Relaxed surfaces of InAlAs2 (P-4m2)

Miller indices refer to the conventional cell with roughly a = 4.2 Å, c = 5.9 Å. A slab's termination, or an adsorbate's site, needn't be the most stable one. Unless it was free, the lattice is the bulk crystal's, which may come from another functional.

A (112) slab with H added as an adsorbate (4 Al, 8 As, 1 H and 4 In atoms), relaxed in RPBE with the first 8 atoms held:
17
Lattice="5.9967 0 0 0 8.4939 0 0 0 20.8982" pbc="T T F"
As 4.611 2.008 5.669
As 4.355 6.519 5.85
In 5.718 4.307 6.468
Al 5.692 8.47 6.587
In 3.151 2.122 7.944
Al 3.158 6.399 8.045
As 1.622 8.406 8.135
As 1.665 4.361 8.28
As 4.649 2.273 10.237
As 4.568 6.259 10.199
Al 0.182 4.32 10.339
In 0.076 8.463 10.372
Al 2.692 2.353 11.703
As 1.921 0.107 12.365
As 1.255 4.044 12.598
In 3.106 6.056 12.554
H 0.98 0.435 13.525

A (112) slab with H added as an adsorbate (4 Al, 8 As, 1 H and 4 In atoms, net moment 1 μB), relaxed in RPBE with the first 8 atoms held:
17
Lattice="5.9967 0 0 0 8.4939 0 0 0 20.8982" pbc="T T F"
As 4.611 2.008 5.669
As 4.355 6.519 5.85
In 5.718 4.307 6.468
Al 5.692 8.47 6.587
In 3.151 2.122 7.944
Al 3.158 6.399 8.045
As 1.622 8.406 8.135
As 1.665 4.361 8.28
As 4.687 6.375 10.097
As 4.546 2.228 10.274
Al 0.03 4.239 10.261
In 0.235 0.131 10.477
In 2.781 6.544 11.944
As 1.651 4.151 12.139
Al 3.143 2.083 12.396
As 1.553 0.176 12.823
H 4.103 2.328 13.658

A (112) slab with H added as an adsorbate (4 Al, 8 As, 1 H and 4 In atoms), relaxed in RPBE with the first 8 atoms held:
17
Lattice="5.9967 0 0 0 8.4939 0 0 0 20.8982" pbc="T T F"
As 4.611 2.008 5.669
As 4.355 6.519 5.85
In 5.718 4.307 6.468
Al 5.692 8.47 6.587
In 3.151 2.122 7.944
Al 3.158 6.399 8.045
As 1.622 8.406 8.135
As 1.665 4.361 8.28
As 4.655 6.307 10.119
As 4.613 2.253 10.264
Al 0.162 4.298 10.316
In 0.179 0.022 10.459
Al 2.639 2.274 11.746
In 3.204 5.868 12.385
As 1.223 4.063 12.575
As 1.421 0.463 12.829
H 2.564 7.834 12.755

A (112) slab (4 Al, 8 As and 4 In atoms), relaxed in RPBE with the first 8 atoms held:
16
Lattice="5.9967 0 0 0 8.4939 0 0 0 20.8982" pbc="T T F"
As 4.611 2.008 5.669
As 4.355 6.519 5.85
In 5.718 4.307 6.468
Al 5.692 8.47 6.587
In 3.151 2.122 7.944
Al 3.158 6.399 8.045
As 1.622 8.406 8.135
As 1.665 4.361 8.28
As 4.667 6.306 10.112
As 4.62 2.256 10.266
Al 0.157 4.265 10.346
In 0.158 0.051 10.458
Al 2.692 2.187 11.812
In 2.724 6.35 11.921
As 1.353 4.145 12.537
As 1.622 0.151 12.733
